Hexagonal Ca2Y2CP2 from first principles

This crystal was built from Ca2Y2CAs2 (P-6m2; itself a randomly generated crystal) by replacing As by P.

How was it computed?
The geometry is from PBEsol (GPAW, 550 eV cutoff) under symmetry constraints. Single-point runs followed with r2SCAN (VASP). Values from the machine-learned potential PET-MAD-S 1.6 follow a separate relaxation.

Computing times, on virtual CPUs of a shared server
Method | k-points | One run
PBEsol (GPAW) | 10×10×3 | 2.5 min on 2 CPUs
r2SCAN (VASP) | 10×10×3 | not given
PET-MAD-S 1.6 | n/a | under 1 s on 1 CPU
One run is the wall time to compute the 7-atom cell from scratch, at fixed geometry with those k-points, plus any analysis of its bands, orbitals and charges, which differs between methods.

The density of states is a broadened average over interpolated bands, and can be 20% or more from the value at the Fermi level itself. The orbitals' densities at the program's own Fermi level add up to more than the PBEsol density of states. Two such values in three are over 10% too low, and some by half. The formation energy's elemental references include diamond-cubic C and orthorhombic P.

Where are the atoms?
The crystal is hexagonal, P-6m2 (No. 187), with a = 4.090 Å, c = 11.612 Å. Its sites are C 1e (2/3, 1/3, 0); Ca 2i (2/3, 1/3, 0.2194); P 2h (1/3, 2/3, 0.3542); Y 1c (1/3, 2/3, 0), 1f (2/3, 1/3, 1/2).

What does the calculation predict?
Formation energy (eV/atom): PBEsol gives −0.640, PET-MAD-S 1.6 gives −0.806
Volume per atom (Å³): PBEsol gives 24.03, PET-MAD-S 1.6 gives 24.71
Bulk modulus (GPa): PET-MAD-S 1.6 gives 63
Density of states at E_F (states/eV per atom): PBEsol gives 0.13, r2SCAN gives 0.06

It has no band gap in PBEsol, and the states at the Fermi level are mainly C p and Y d.

What is known of its stability?
At 0 K, PET-MAD-S 1.6 finds a vibration that is very soft or unstable.